Relaxed structures: F-43m HoNiSb(110) on Fd-3m Ca2Ta2O7(110)

3 cells of HoNiSb(110) on 1 of Ca2Ta2O7(110), with [1-1-2] along [1-10]; the film is strained by −4.2% and −4.2% in the plane and +3.0% along its normal. The learned potential PET-MAD placed the film on the substrate, for up to three pairs of terminations. DFT then relaxed up to 6 Å on each side of the interface, with the rest of the substrate held and the rest of the film rigid, and the same atoms of each slab alone.

The interface (20 Ca, 30 Ho, 30 Ni, 70 O, 30 Sb and 20 Ta atoms), relaxed in r2SCAN+rVV10:
200
Lattice="7.3624 0 0 0 10.412 0 0 0 56" pbc="T T F"
O 1.496 2.85 6.875
O 5.858 2.854 6.877
Ta 7.36 3.796 7.373
Ca 3.674 3.957 7.383
O 1.374 5.404 7.632
O 5.997 5.409 7.631
O 3.683 6.171 8.791
Ca 1.878 1.303 8.996
Ca 5.479 1.301 8.998
O 3.678 2.781 9.141
O 0.001 7.269 9.1
O 3.68 10.106 9.13
O 7.361 3.283 9.174
Ta 1.757 6.418 9.186
Ta 5.605 6.418 9.187
O 7.361 0.306 9.326
O 2.258 7.916 10.341
O 5.108 7.92 10.343
O 1.47 5.216 10.57
O 5.891 5.217 10.572
Ta 3.681 9.238 10.749
Ca 0 9.182 10.881
Ta 0 3.818 11.047
Ca 3.681 3.782 11.104
O 2.255 0.044 11.409
O 5.104 0.046 11.411
O 1.455 2.666 11.393
O 5.905 2.667 11.392
O 0 0.595 12.805
Ta 1.841 1.302 12.805
Ta 5.522 1.302 12.805
O 3.681 2.008 12.805
O 0 4.611 12.805
O 3.681 5.206 12.805
Ca 1.841 6.508 12.805
Ca 5.522 6.508 12.805
O 0 7.809 12.805
O 3.681 8.404 12.805
O 2.261 0 14.225
O 5.101 0 14.225
O 1.42 2.603 14.225
O 5.943 2.603 14.225
Ta 0 3.905 14.645
Ca 3.681 3.905 14.645
Ca 0 9.111 14.645
Ta 3.681 9.111 14.645
O 1.42 5.206 15.066
O 5.943 5.206 15.066
O 2.261 7.809 15.066
O 5.101 7.809 15.066
O 0 0 16.486
Ca 1.841 1.302 16.486
Ca 5.522 1.302 16.486
O 3.681 2.603 16.486
O 0 3.198 16.486
O 3.681 5.801 16.486
Ta 1.841 6.508 16.486
Ta 5.522 6.508 16.486
O 0 7.214 16.486
O 3.681 9.817 16.486
O 1.42 5.206 17.906
O 5.943 5.206 17.906
O 2.261 7.809 17.906
O 5.101 7.809 17.906
Ta 0 3.905 18.327
Ca 3.681 3.905 18.327
Ca 0 9.111 18.327
Ta 3.681 9.111 18.327
O 2.261 0 18.747
O 5.101 0 18.747
O 1.42 2.603 18.747
O 5.943 2.603 18.747
O 7.356 0.613 20.14
Ta 5.508 1.274 20.126
O 3.672 2.024 20.146
Ca 1.887 6.612 20.092
Ca 5.484 6.598 20.116
Ta 1.838 1.258 20.151
O 7.341 4.611 20.188
O 3.676 5.232 20.155
O 0.001 7.827 20.179
O 3.704 8.442 20.171
O 2.273 0.009 21.543
O 5.117 0.03 21.574
O 1.425 2.616 21.604
O 5.893 2.626 21.556
Ca 3.669 3.776 21.839
Ta 7.335 3.792 21.97
Ca 0.009 9.176 22.056
Ta 3.715 9.231 22.207
O 1.476 5.197 22.423
O 5.871 5.242 22.408
O 2.249 7.878 22.485
O 5.144 7.905 22.608
O 0.018 0.273 23.578
Ta 1.791 6.486 23.696
Ca 5.492 1.244 23.783
O 3.726 2.778 23.836
Ta 5.605 6.421 23.793
O 3.661 10.039 23.844
Ca 1.883 1.269 23.943
O 7.152 3.312 23.853
O 0.027 7.214 23.963
O 3.689 6.23 24.158
O 1.556 5.282 25.271
O 5.913 5.279 25.354
Ca 3.66 4.131 25.507
Ta 0.228 4.006 25.633
O 1.348 2.528 25.936
O 7.175 4.059 27.455
Sb 5.875 0.464 28.219
Ho 1.04 2.232 28.183
Sb 0.984 7.433 28.198
Ho 5.921 5.736 28.261
Ho 3.439 9.161 28.344
Ni 5.801 3.002 28.414
Sb 3.462 3.964 28.529
Ni 3.348 6.522 28.55
Ni 0.904 9.966 28.542
Sb 2.173 0.472 30.611
Ho 4.668 2.151 30.649
Ni 7.008 6.466 30.643
Sb 4.628 7.393 30.621
Ho 7.106 9.133 30.613
Ni 4.585 9.944 30.632
Ni 2.146 3.039 30.672
Sb 7.078 3.886 30.663
Ho 2.152 5.697 30.671
Sb 5.844 0.423 32.93
Ho 0.961 2.177 32.926
Ni 5.846 3.033 32.933
Sb 3.388 3.901 32.922
Ho 5.859 5.657 32.919
Ni 3.377 6.507 32.938
Sb 0.921 7.383 32.933
Ho 3.406 9.13 32.905
Ni 0.928 9.971 32.919
Sb 2.164 0.435 35.197
Ho 4.643 2.189 35.199
Ni 2.155 3.033 35.199
Sb 7.072 3.906 35.197
Ho 2.188 5.659 35.199
Ni 7.064 6.503 35.199
Sb 4.618 7.377 35.197
Ho 7.097 9.13 35.199
Ni 4.609 9.974 35.199
Sb 5.845 0.435 37.482
Ho 0.961 2.189 37.483
Ni 5.836 3.033 37.483
Sb 3.391 3.906 37.482
Ho 5.87 5.659 37.483
Ni 3.382 6.503 37.483
Sb 0.937 7.377 37.482
Ho 3.415 9.13 37.483
Ni 0.928 9.974 37.483
Sb 2.164 0.435 39.767
Ho 4.643 2.189 39.768
Ni 2.155 3.033 39.768
Sb 7.072 3.906 39.767
Ho 2.188 5.659 39.768
Ni 7.064 6.503 39.768
Sb 4.618 7.377 39.767
Ho 7.097 9.13 39.768
Ni 4.609 9.974 39.768
Sb 5.845 0.435 42.052
Ho 0.961 2.189 42.053
Ni 5.836 3.033 42.053
Sb 3.391 3.906 42.052
Ho 5.87 5.659 42.053
Ni 3.382 6.503 42.053
Sb 0.937 7.377 42.052
Ho 3.415 9.13 42.053
Ni 0.928 9.974 42.053
Sb 2.164 0.435 44.336
Ho 4.643 2.189 44.338
Ni 2.155 3.033 44.338
Sb 7.072 3.906 44.336
Ho 2.188 5.659 44.338
Ni 7.064 6.503 44.338
Sb 4.618 7.377 44.336
Ho 7.097 9.13 44.338
Ni 4.609 9.974 44.338
Sb 5.851 0.44 46.648
Ho 0.957 2.186 46.626
Ni 5.817 3.019 46.641
Sb 3.397 3.911 46.648
Ho 5.865 5.656 46.626
Ni 3.363 6.489 46.641
Sb 0.943 7.382 46.648
Ho 3.411 9.127 46.626
Ni 0.909 9.96 46.641
Ni 2.111 3.003 48.753
Ni 7.019 6.474 48.753
Ni 4.565 9.944 48.753
Sb 2.191 0.459 49.032
Ho 4.669 2.207 48.98
Sb 7.1 3.929 49.032
Ho 2.215 5.677 48.98
Sb 4.646 7.4 49.032
Ho 7.123 9.148 48.98

The strained slab of F-43m HoNiSb(110) alone (30 Ho, 30 Ni and 30 Sb atoms), relaxed in r2SCAN+rVV10:
90
Lattice="7.3624 0 0 0 10.412 0 0 0 34.56" pbc="T T F"
Sb 5.823 0.389 6.902
Sb 3.369 3.859 6.902
Sb 0.914 7.33 6.902
Ho 0.934 2.14 7.03
Ho 5.842 5.611 7.03
Ho 3.388 9.082 7.03
Ni 5.787 2.968 7.234
Ni 3.333 6.438 7.234
Ni 0.879 9.909 7.234
Sb 2.158 0.401 9.295
Ho 4.625 2.145 9.297
Ni 2.099 2.96 9.309
Sb 7.066 3.871 9.295
Ho 2.171 5.616 9.297
Ni 7.008 6.43 9.309
Sb 4.612 7.342 9.295
Ho 7.079 9.087 9.297
Ni 4.553 9.901 9.309
Sb 5.818 0.385 11.584
Ho 0.935 2.137 11.579
Ni 5.821 2.988 11.589
Sb 3.364 3.856 11.584
Ho 5.843 5.608 11.579
Ni 3.366 6.459 11.589
Sb 0.91 7.327 11.584
Ho 3.389 9.078 11.579
Ni 0.912 9.93 11.589
Sb 2.144 0.389 13.858
Ho 4.622 2.142 13.859
Ni 2.135 2.986 13.859
Sb 7.052 3.86 13.858
Ho 2.168 5.613 13.859
Ni 7.044 6.457 13.859
Sb 4.598 7.33 13.858
Ho 7.077 9.084 13.859
Ni 4.589 9.928 13.859
Sb 5.825 0.389 16.143
Ho 0.941 2.142 16.144
Ni 5.816 2.986 16.144
Sb 3.371 3.86 16.143
Ho 5.849 5.613 16.144
Ni 3.362 6.457 16.144
Sb 0.917 7.33 16.143
Ho 3.395 9.084 16.144
Ni 0.908 9.928 16.144
Sb 2.144 0.389 18.427
Ho 4.622 2.142 18.429
Ni 2.135 2.986 18.429
Sb 7.052 3.86 18.427
Ho 2.168 5.613 18.429
Ni 7.044 6.457 18.429
Sb 4.598 7.33 18.427
Ho 7.077 9.084 18.429
Ni 4.589 9.928 18.429
Sb 5.825 0.389 20.712
Ho 0.941 2.142 20.713
Ni 5.816 2.986 20.713
Sb 3.371 3.86 20.712
Ho 5.849 5.613 20.713
Ni 3.362 6.457 20.713
Sb 0.917 7.33 20.712
Ho 3.395 9.084 20.713
Ni 0.908 9.928 20.713
Sb 2.144 0.389 22.997
Ho 4.622 2.142 22.998
Ni 2.135 2.986 22.998
Sb 7.052 3.86 22.997
Ho 2.168 5.613 22.998
Ni 7.044 6.457 22.998
Sb 4.598 7.33 22.997
Ho 7.077 9.084 22.998
Ni 4.589 9.928 22.998
Sb 5.831 0.394 25.308
Ho 0.937 2.139 25.287
Ni 5.797 2.972 25.301
Sb 3.377 3.865 25.308
Ho 5.845 5.61 25.287
Ni 3.343 6.443 25.301
Sb 0.923 7.335 25.308
Ho 3.391 9.081 25.287
Ni 0.889 9.914 25.301
Ni 2.091 2.957 27.414
Ni 6.999 6.427 27.414
Ni 4.545 9.898 27.414
Ho 4.649 2.16 27.641
Ho 2.195 5.631 27.641
Ho 7.103 9.102 27.641
Sb 2.171 0.412 27.692
Sb 7.08 3.883 27.692
Sb 4.625 7.354 27.692
